BaHgAsH (P4/nmm)

BaHgAsH was modelled from BaMgAsH (P4/nmm; itself a constructed crystal) by replacing Mg by Hg.

Method
Our DFT code relaxed the cell in PBEsol, with our DFT code's soft PAW datasets, plane waves to 420 eV, Gaussian smearing of 0.1 eV. A copy was also relaxed with the hybrid HSE06 (our DFT code), the machine-learned potential PET-MAD-S 1.6 and r2SCAN (VASP).

Computing times, on virtual CPUs of a shared AMD EPYC server
Method | k-points | One run
PBEsol (our DFT code) | 8×8×4 | 45 s on 1 CPU
r2SCAN (VASP) | 8×8×4 | not given
TASK (VASP) | 8×8×4 | not given
HSE06 (our DFT code) | 8×8×4 | 48 s on 6 CPUs
PET-MAD-S 1.6 | n/a | 1 s on 1 CPU
One run is the wall time to compute the 8-atom cell from scratch, at fixed geometry with those k-points, plus any analysis of its bands, orbitals and charges, which differs between methods.

HSE06 tends to make a metal's bands too wide and its moments too large, so a GGA is often nearer to measurement. The density of states is a broadened average over interpolated bands, and can be 20% or more from the value at the Fermi level itself.

Structure
The crystal is tetragonal (P4/nmm). Its primitive cell in JSON:
{"lattice_angstrom": [[4.53, 0.0, 0.0], [0.0, 4.53, 0.0], [0.0, 0.0, 8.4256]], "species": ["H", "H", "Hg", "Hg", "As", "As", "Ba", "Ba"], "fractional": [[0.0, 0.0, 0.5], [0.5, 0.5, 0.5], [0.0, 0.0, 0.0], [0.5, 0.5, 0.0], [0.5, 0.0, 0.8017], [0.0, 0.5, 0.1983], [0.5, 0.0, 0.345], [0.0, 0.5, 0.655]]}

Properties
Property | PBEsol | HSE06 | PET-MAD-S 1.6 | r2SCAN
Formation energy (eV/atom) | −0.538 | −0.575 | −0.579 | −0.595
Volume per atom (Å³) | 21.61 | 23.08 | 23.17 | 23.12
Bulk modulus (GPa) | 41 | n/a | 33 | n/a
Density of states at E_F (states/eV per atom) | 0.14 | 0.07 | n/a | 0.10
Shear modulus (GPa) | 18 | n/a | 16 | n/a
Debye temperature from elasticity (K) | 182 | n/a | 173 | n/a
Highest phonon at Γ (cm⁻¹) | 774 | 766 | 741 | 772

It has no band gap in PBEsol. It has none in HSE06 either.

Stability
At 0 K, PBEsol finds no imaginary vibration at the zone centre, though r2SCAN finds it unstable, with imaginary vibration at the zone centre (down to 28i cm⁻¹).